Relaxed crystal structures

YPS (P4/nmm), relaxed in r2SCAN:
{"group": "P4/nmm", "origin": 2, "cell": {"a": 3.702, "c": 8.497}, "sites": [["Y", "2c", 0.25, 0.25, 0.7192], ["P", "2a", 0.75, 0.25, 0], ["S", "2c", 0.25, 0.25, 0.3741]]}

ScZrP (P-3m1), relaxed in r2SCAN:
{"group": "P-3m1", "cell": {"a": 3.552, "c": 11.973}, "sites": [["Zr", "2d", "1/3", "2/3", 0.1046], ["P", "2c", 0, 0, 0.2453], ["Sc", "2d", "1/3", "2/3", 0.3829]]}

ZrPSe (Immm), relaxed in r2SCAN:
{"group": "Immm", "cell": {"a": 3.647, "b": 12.606, "c": 5.355}, "sites": [["Zr", "4h", 0, 0.133, 0.5], ["P", "4j", 0.5, 0, 0.2921], ["Se", "4g", 0, 0.2048, 0]]}

LaNiP (I41md), relaxed in r2SCAN:
{"group": "I4_1md", "cell": {"a": 4.063, "c": 13.862}, "sites": [["La", "4a", 0, 0, 0], ["Ni", "4a", 0, 0, 0.5881], ["P", "4a", 0, 0, 0.4182]]}

YPS (P21/m), relaxed in r2SCAN:
{"group": "P2_1/m", "cell": {"a": 5.368, "b": 5.334, "c": 8.394, "beta": 90.86}, "sites": [["Y", "2e", 0.9927, 0.25, 0.293], ["Y", "2e", 0.5094, 0.25, 0.7234], ["P", "4f", 0.2051, 0.0385, 0.0056], ["S", "2e", 0.0056, 0.25, 0.6288], ["S", "2e", 0.4983, 0.25, 0.3743]]}
